Relaxed structures from a DFT study of Ga on As's site at the Ga core of the 30° Shockley partial in GaAs (F-43m)

They can include metastable forms and reference structures, such as a clean host or a free molecule. Learned potentials proposed many of the starting structures, and made any amorphous part.

The defect in the dipole's cell (As287Ga289), relaxed in r2SCAN:
576
Lattice="21.4436 -19.6645 0.9696 20.3312 19.6645 -0.8532 0 0 16.0337" pbc="T T T"
As 12.496 9.401 -0.342
Ga 28.722 10.217 -0.29
As 17.193 6.135 -0.18
As 24.151 6.115 -0.157
Ga 19.514 6.942 -0.151
Ga 26.459 6.924 -0.215
As 19.486 9.395 -0.16
As 26.426 9.377 -0.213
Ga 14.828 10.221 -0.223
Ga 21.803 10.205 -0.157
As 14.853 12.682 -0.199
Ga 17.259 3.684 -0.118
As 21.804 12.659 -0.119
Ga 17.187 13.489 -0.122
Ga 24.114 13.473 -0.149
As 24.138 15.928 -0.073
As 17.269 15.943 -0.03
Ga 19.594 16.777 -0.009
As 12.969 -0.456 0.143
Ga 15.213 0.416 0.053
Ga 26.854 -2.88 0.239
Ga 12.985 -2.918 0.288
As 29.29 -6.951 0.409
Ga 10.727 -6.308 0.47
Ga 31.636 -6.126 0.523
As 10.756 -3.899 0.477
As 31.687 -3.636 0.452
As 8.39 -7.013 0.596
Ga 6.1 -2.904 0.722
Ga 34.056 -2.8 0.869
As 6.143 -0.43 0.863
Ga 3.905 0.44 0.97
As 41.238 -0.425 1.107
Ga 38.952 0.414 1.169
As 4.221 2.883 1.207
As 34.183 -0.357 1.274
Ga 6.582 3.685 1.271
As 6.636 6.142 1.374
Ga 34.495 3.758 1.511
As 34.526 6.197 1.537
Ga 8.981 6.927 1.564
Ga 11.331 10.242 1.637
As 11.428 2.809 1.687
As 32.198 2.992 1.667
As 13.689 6.13 1.733
Ga 29.911 6.985 1.663
As 29.89 9.426 1.689
As 9.585 -0.624 1.766
Ga 27.692 3.642 1.821
Ga 13.743 3.676 1.804
As 27.629 6.107 1.77
Ga 16.016 6.948 1.811
Ga 22.991 6.932 1.847
As 15.999 9.404 1.794
As 22.959 9.385 1.842
Ga 18.325 10.213 1.845
Ga 25.269 10.195 1.8
As 25.261 12.647 1.835
As 30.062 -0.421 1.939
As 25.387 2.842 1.893
As 18.431 2.859 1.91
Ga 20.744 3.67 1.915
As 20.677 6.123 1.861
As 18.339 12.668 1.884
Ga 20.659 13.485 1.899
As 23.221 -0.426 2.036
Ga 25.524 0.39 1.994
As 20.718 15.94 1.987
Ga 23.031 16.771 1.964
As 16.275 -0.413 2.114
Ga 11.766 0.396 2.077
Ga 18.573 0.41 2.066
As 18.738 -16.786 2.212
Ga 21.047 -15.957 2.179
As 21.04 -3.688 2.187
Ga 16.405 -2.866 2.216
Ga 23.353 -2.876 2.188
As 21.107 -13.502 2.253
Ga 16.499 -12.667 2.314
Ga 23.427 -12.686 2.264
As 16.499 -10.217 2.336
As 23.447 -10.23 2.292
Ga 18.808 -9.405 2.293
Ga 25.772 -9.419 2.337
As 18.783 -6.953 2.276
As 25.763 -6.962 2.31
Ga 21.095 -6.14 2.26
As 14.114 -3.705 2.307
As 28.051 -3.692 2.28
Ga 30.366 -2.826 2.345
Ga 14.152 -6.159 2.352
Ga 28.092 -6.15 2.384
Ga 9.556 -3.012 2.409
Ga 32.188 0.652 2.371
As 30.449 -10.263 2.494
Ga 11.874 -9.445 2.465
As 11.858 -7.002 2.495
As 32.8 -6.949 2.571
Ga 7.232 -6.206 2.615
As 7.251 -3.761 2.671
Ga 7.497 0.412 2.749
Ga 35.142 -6.153 2.77
As 35.204 -3.694 2.863
Ga 37.56 -2.89 2.949
As 2.841 -0.428 2.981
Ga 0.558 0.42 3.042
As 37.799 -0.435 3.152
Ga 35.516 0.367 3.247
As 7.798 2.826 3.263
As 35.622 2.858 3.46
Ga 10.171 3.587 3.614
As 10.164 6.072 3.602
Ga 33.378 6.992 3.561
Ga 31.089 3.844 3.679
As 31.051 6.258 3.674
Ga 12.492 6.932 3.712
As 12.494 9.405 3.672
Ga 28.736 10.217 3.714
As 28.846 2.855 3.824
As 17.187 6.129 3.833
As 24.16 6.117 3.845
Ga 26.468 6.934 3.782
As 26.433 9.388 3.788
Ga 14.826 10.222 3.788
As 14.846 12.683 3.822
As 14.926 2.859 3.853
As 21.918 2.851 3.925
Ga 17.253 3.675 3.897
Ga 24.222 3.663 3.895
Ga 19.511 6.939 3.861
As 19.487 9.394 3.852
Ga 21.806 10.206 3.853
As 21.814 12.663 3.891
Ga 17.179 13.488 3.893
Ga 24.129 13.481 3.86
As 24.184 15.941 3.935
As 26.629 -0.429 4.041
Ga 22.06 0.401 4.032
Ga 28.913 0.376 3.959
As 17.24 15.944 3.987
Ga 19.567 16.774 4.003
As 19.765 -0.418 4.059
Ga 15.056 0.414 4.09
As 22.189 -16.783 4.177
Ga 17.583 -15.962 4.233
Ga 24.516 -15.953 4.188
As 17.573 -3.689 4.216
As 24.526 -3.696 4.214
Ga 19.873 -2.869 4.181
Ga 26.845 -2.872 4.25
As 12.732 -0.435 4.2
As 17.64 -13.503 4.3
As 24.585 -13.499 4.272
Ga 19.95 -12.683 4.266
Ga 26.916 -12.686 4.337
As 19.963 -10.227 4.294
Ga 22.279 -9.412 4.292
As 15.323 -6.963 4.341
As 22.261 -6.958 4.272
Ga 17.626 -6.141 4.281
Ga 24.582 -6.149 4.297
Ga 12.939 -2.884 4.301
As 13.047 -10.238 4.438
As 26.949 -10.225 4.356
Ga 15.346 -9.411 4.352
As 29.296 -6.937 4.418
As 31.668 -3.589 4.399
Ga 29.284 -9.409 4.469
Ga 10.669 -6.144 4.487
Ga 31.628 -6.072 4.524
As 10.636 -3.664 4.501
As 8.383 -6.999 4.603
Ga 6.171 -2.906 4.725
As 6.422 -0.441 4.821
Ga 34.049 -2.843 4.865
Ga 4.097 0.414 4.942
Ga 32.257 0.647 4.855
As 41.159 -0.425 5.133
Ga 38.872 0.415 5.207
As 4.252 2.872 5.206
As 34.382 -0.428 5.275
Ga 6.599 3.677 5.264
As 6.647 6.139 5.37
Ga 34.514 3.753 5.482
As 34.535 6.194 5.542
As 32.231 2.974 5.629
Ga 8.986 6.934 5.565
Ga 11.324 10.266 5.644
As 11.386 2.788 5.719
Ga 29.904 7.003 5.703
As 29.889 9.439 5.711
Ga 13.722 3.658 5.824
Ga 27.666 3.69 5.804
As 13.673 6.124 5.751
As 27.616 6.141 5.784
Ga 16.007 6.942 5.823
As 15.991 9.401 5.807
Ga 25.271 10.186 5.809
As 25.258 12.637 5.85
As 30.237 -0.35 5.922
As 18.44 2.858 5.916
As 25.375 2.852 5.905
Ga 20.752 3.669 5.923
As 20.683 6.121 5.868
Ga 22.996 6.929 5.853
As 22.961 9.381 5.85
Ga 18.32 10.21 5.854
As 18.335 12.666 5.894
Ga 20.658 13.484 5.904
Ga 18.595 0.409 6.039
Ga 25.478 0.399 6.032
As 20.717 15.94 5.983
Ga 23.034 16.777 5.956
As 16.303 -0.419 6.061
As 23.188 -0.425 6.063
As 18.72 -16.786 6.222
Ga 21.035 -15.956 6.19
As 21.03 -3.688 6.199
Ga 16.409 -2.871 6.21
Ga 23.339 -2.875 6.195
As 21.102 -13.5 6.263
Ga 16.504 -12.665 6.318
Ga 23.421 -12.677 6.274
As 16.501 -10.216 6.348
As 23.448 -10.221 6.3
Ga 18.809 -9.405 6.303
Ga 25.775 -9.407 6.347
As 18.782 -6.952 6.288
As 25.772 -6.948 6.316
Ga 14.158 -6.16 6.347
Ga 21.093 -6.141 6.269
As 14.118 -3.708 6.286
As 28.072 -3.658 6.279
Ga 30.4 -2.782 6.309
Ga 11.626 0.386 6.275
Ga 11.874 -9.442 6.44
As 11.862 -7.002 6.437
Ga 28.102 -6.12 6.391
As 30.449 -10.255 6.501
As 32.783 -6.924 6.576
Ga 7.227 -6.219 6.634
Ga 9.524 -3.01 6.627
As 7.227 -3.779 6.718
Ga 35.126 -6.143 6.791
As 35.175 -3.686 6.892
As 2.877 -0.42 6.917
Ga 37.526 -2.877 6.968
Ga 0.588 0.419 6.994
Ga 7.353 0.434 6.951
As 37.712 -0.417 7.205
As 9.518 -0.617 7.257
Ga 35.416 0.444 7.336
As 7.76 2.854 7.292
As 35.604 2.903 7.477
Ga 10.149 3.608 7.636
As 10.153 6.088 7.613
Ga 33.372 6.998 7.563
Ga 31.09 3.728 7.666
As 31.072 6.18 7.671
Ga 12.481 6.954 7.726
As 12.478 9.436 7.688
Ga 28.723 10.219 7.729
As 28.809 2.904 7.81
As 17.195 6.136 7.839
Ga 26.459 6.929 7.805
As 26.427 9.381 7.806
Ga 14.819 10.229 7.8
As 14.833 12.69 7.838
Ga 28.985 0.47 7.871
As 21.915 2.849 7.941
As 14.949 2.856 7.857
Ga 17.262 3.685 7.9
Ga 24.22 3.666 7.91
As 24.152 6.118 7.86
Ga 19.517 6.942 7.867
As 19.487 9.394 7.859
Ga 21.805 10.203 7.86
As 21.804 12.658 7.899
Ga 17.172 13.492 7.9
Ga 24.115 13.47 7.868
As 24.139 15.926 7.945
As 26.695 -0.41 8.01
As 17.244 15.946 7.984
Ga 19.579 16.777 8.005
As 19.724 -0.416 8.079
Ga 15.215 0.417 8.072
Ga 22.027 0.397 8.056
As 22.197 -16.784 8.174
Ga 17.582 -15.957 8.247
Ga 24.524 -15.956 8.185
As 17.559 -3.684 8.229
As 24.526 -3.686 8.211
Ga 19.864 -2.867 8.193
Ga 26.842 -2.862 8.238
As 12.971 -0.455 8.161
As 17.639 -13.5 8.31
As 24.588 -13.5 8.271
Ga 19.949 -12.682 8.276
Ga 26.922 -12.693 8.338
As 19.965 -10.226 8.302
Ga 22.281 -9.41 8.301
As 22.265 -6.955 8.278
Ga 17.616 -6.138 8.29
Ga 24.584 -6.14 8.301
Ga 12.987 -2.917 8.306
As 13.027 -10.217 8.444
As 26.95 -10.229 8.361
Ga 15.336 -9.409 8.36
As 15.31 -6.958 8.352
As 29.291 -6.928 8.426
As 31.623 -3.557 8.393
Ga 29.28 -9.401 8.475
Ga 10.728 -6.306 8.488
Ga 31.616 -6.035 8.539
As 10.758 -3.897 8.495
As 8.392 -7.012 8.613
Ga 6.101 -2.904 8.739
Ga 33.991 -2.812 8.893
As 6.143 -0.429 8.879
Ga 3.906 0.441 8.986
As 41.232 -0.425 9.117
Ga 38.944 0.412 9.177
As 4.222 2.883 9.224
As 34.181 -0.367 9.299
Ga 6.583 3.688 9.287
As 6.636 6.146 9.39
Ga 34.492 3.756 9.512
As 34.527 6.196 9.547
Ga 8.981 6.937 9.58
As 11.428 2.812 9.704
As 32.197 2.991 9.679
As 13.688 6.138 9.746
Ga 29.911 6.99 9.684
As 29.892 9.43 9.709
Ga 11.305 10.309 9.669
As 9.585 -0.623 9.783
Ga 13.742 3.681 9.819
As 27.625 6.126 9.801
Ga 16.016 6.953 9.828
As 15.996 9.409 9.812
Ga 25.271 10.194 9.82
As 30.037 -0.383 9.889
As 18.434 2.858 9.928
As 25.385 2.851 9.917
Ga 20.747 3.67 9.934
Ga 27.684 3.669 9.851
As 20.68 6.122 9.879
Ga 22.993 6.932 9.867
As 22.961 9.385 9.86
Ga 18.322 10.216 9.861
As 25.263 12.647 9.854
As 18.334 12.672 9.901
Ga 20.655 13.485 9.914
Ga 25.523 0.398 10.008
As 20.709 15.941 9.999
Ga 23.026 16.771 9.978
As 16.278 -0.414 10.132
As 23.221 -0.423 10.058
Ga 11.767 0.398 10.094
Ga 18.576 0.409 10.085
As 18.735 -16.788 10.224
Ga 21.045 -15.958 10.193
As 21.041 -3.686 10.206
Ga 16.408 -2.867 10.234
Ga 23.355 -2.874 10.202
As 21.106 -13.503 10.269
Ga 16.499 -12.666 10.327
Ga 23.425 -12.685 10.28
As 23.445 -10.229 10.307
Ga 18.809 -9.404 10.308
As 18.785 -6.952 10.291
As 25.761 -6.957 10.32
Ga 21.097 -6.139 10.274
As 14.116 -3.704 10.325
As 28.052 -3.665 10.255
As 16.5 -10.217 10.351
Ga 25.769 -9.414 10.352
Ga 14.154 -6.158 10.37
Ga 28.083 -6.121 10.398
Ga 9.557 -3.011 10.426
Ga 30.372 -2.772 10.357
Ga 32.172 0.642 10.36
As 30.443 -10.25 10.511
Ga 11.875 -9.443 10.483
As 11.86 -7 10.513
As 32.739 -6.854 10.629
Ga 7.233 -6.205 10.633
As 7.252 -3.76 10.688
Ga 35.103 -6.119 10.802
Ga 7.497 0.413 10.766
As 35.155 -3.668 10.908
Ga 37.525 -2.884 10.965
As 2.836 -0.428 10.995
Ga 0.552 0.418 11.056
As 37.807 -0.433 11.165
Ga 35.536 0.392 11.25
As 7.797 2.827 11.28
As 35.627 2.875 11.464
Ga 10.17 3.59 11.629
As 10.163 6.076 11.616
Ga 33.38 6.987 11.575
Ga 31.091 3.836 11.695
As 31.053 6.252 11.691
Ga 12.489 6.943 11.722
As 12.487 9.42 11.679
Ga 28.736 10.218 11.734
As 28.851 2.844 11.843
As 17.188 6.128 11.847
Ga 26.467 6.937 11.811
As 26.433 9.39 11.813
Ga 14.82 10.234 11.804
As 14.835 12.695 11.836
Ga 28.931 0.356 11.934
As 14.926 2.857 11.865
As 21.919 2.851 11.947
Ga 17.253 3.674 11.912
Ga 24.222 3.665 11.916
As 24.16 6.119 11.868
Ga 19.511 6.939 11.876
As 19.488 9.394 11.865
Ga 21.806 10.208 11.869
As 21.815 12.664 11.905
Ga 17.169 13.495 11.908
Ga 24.129 13.482 11.875
As 24.182 15.942 11.949
As 17.228 15.951 11.999
Ga 19.558 16.775 12.016
As 19.767 -0.418 12.079
As 26.638 -0.428 12.056
Ga 15.056 0.412 12.105
Ga 22.062 0.4 12.052
As 22.184 -16.786 12.192
Ga 17.587 -15.954 12.245
Ga 24.511 -15.958 12.204
As 17.575 -3.69 12.235
As 24.534 -3.696 12.231
Ga 19.877 -2.87 12.2
Ga 26.857 -2.873 12.225
As 12.733 -0.435 12.217
As 17.642 -13.498 12.314
As 24.578 -13.505 12.288
Ga 19.951 -12.681 12.282
As 19.963 -10.225 12.31
Ga 22.279 -9.412 12.308
As 22.26 -6.957 12.288
Ga 17.628 -6.142 12.297
Ga 24.581 -6.15 12.309
Ga 31.725 -3.435 12.286
Ga 12.939 -2.884 12.318
Ga 26.908 -12.695 12.353
As 26.934 -10.238 12.371
Ga 15.347 -9.412 12.368
As 15.325 -6.964 12.358
As 29.27 -6.961 12.427
As 13.048 -10.242 12.454
Ga 29.263 -9.423 12.487
Ga 10.669 -6.144 12.505
As 10.637 -3.664 12.518
As 8.383 -6.998 12.621
Ga 31.523 -5.931 12.637
Ga 6.17 -2.905 12.74
As 6.419 -0.441 12.836
Ga 32.315 0.627 12.84
Ga 33.981 -2.752 12.962
Ga 4.093 0.414 12.958
As 41.158 -0.425 13.15
Ga 38.872 0.418 13.226
As 4.25 2.87 13.221
As 34.461 -0.366 13.307
Ga 6.597 3.675 13.281
As 6.645 6.135 13.386
Ga 34.515 3.744 13.496
As 32.232 2.953 13.641
As 34.533 6.187 13.557
Ga 8.985 6.929 13.582
As 11.385 2.787 13.734
Ga 29.905 6.995 13.72
As 29.889 9.434 13.729
Ga 11.327 10.255 13.665
Ga 13.722 3.655 13.835
Ga 27.678 3.661 13.827
As 13.674 6.119 13.757
As 27.622 6.121 13.808
Ga 16.007 6.941 13.835
As 15.994 9.4 13.815
Ga 25.269 10.19 13.829
As 30.304 -0.451 13.876
As 25.378 2.846 13.926
As 18.438 2.858 13.933
Ga 20.749 3.67 13.94
As 20.681 6.122 13.885
Ga 22.994 6.931 13.871
As 22.959 9.383 13.868
Ga 18.321 10.211 13.867
As 25.256 12.64 13.867
As 18.339 12.667 13.902
Ga 20.66 13.485 13.917
Ga 25.487 0.392 14.044
As 20.717 15.942 13.995
Ga 23.033 16.778 13.97
As 16.302 -0.42 14.078
As 23.195 -0.427 14.083
Ga 18.593 0.408 14.055
As 18.718 -16.782 14.238
Ga 21.033 -15.957 14.206
As 21.038 -3.689 14.22
Ga 16.409 -2.872 14.227
Ga 23.35 -2.877 14.212
As 21.1 -13.501 14.28
Ga 16.503 -12.668 14.335
Ga 23.418 -12.682 14.291
As 23.441 -10.227 14.318
Ga 18.809 -9.405 14.32
As 18.783 -6.953 14.306
As 25.753 -6.963 14.337
Ga 21.095 -6.142 14.286
As 14.117 -3.71 14.303
As 28.066 -3.7 14.285
Ga 11.625 0.385 14.29
As 16.5 -10.218 14.365
Ga 25.767 -9.42 14.364
Ga 14.158 -6.163 14.363
Ga 28.084 -6.168 14.403
As 30.448 -10.262 14.514
Ga 11.875 -9.448 14.457
As 11.862 -7.006 14.454
Ga 30.374 -2.867 14.516
As 32.784 -6.943 14.575
Ga 9.522 -3.011 14.643
Ga 7.226 -6.218 14.651
As 7.225 -3.778 14.734
Ga 35.116 -6.129 14.807
As 35.206 -3.666 14.901
As 2.876 -0.42 14.934
Ga 37.543 -2.872 14.999
Ga 0.587 0.42 15.013
Ga 7.351 0.433 14.967
As 37.727 -0.41 15.233
As 9.517 -0.617 15.273
As 7.759 2.852 15.308
Ga 35.448 0.487 15.366
As 35.613 2.932 15.506
As 10.155 6.082 15.629
Ga 33.372 6.988 15.58
Ga 10.148 3.604 15.652
Ga 31.097 3.711 15.678
As 31.071 6.166 15.686
Ga 12.49 6.932 15.737
As 28.837 2.828 15.819
Ga 29.022 0.361 15.895
As 14.946 2.855 15.872
Ga 24.219 3.663 15.924
As 26.706 -0.436 16.026
As 21.913 2.848 15.957
As 19.723 -0.416 16.096
Ga 22.026 0.396 16.07
As 22.194 -16.785 16.191
Ga 24.522 -15.958 16.202
As 17.558 -3.685 16.245
As 24.534 -3.698 16.235
Ga 19.864 -2.868 16.209
Ga 17.593 -15.946 16.267
As 17.642 -13.493 16.329
As 24.586 -13.503 16.288
Ga 19.952 -12.679 16.294
As 19.965 -10.224 16.32
Ga 22.28 -9.412 16.32
As 22.261 -6.958 16.299
Ga 24.581 -6.152 16.324
Ga 17.615 -6.139 16.308
Ga 26.92 -12.7 16.355
As 26.947 -10.237 16.379
Ga 15.334 -9.413 16.377
As 15.308 -6.961 16.37
As 13.025 -10.226 16.462
Ga 29.281 -9.423 16.492
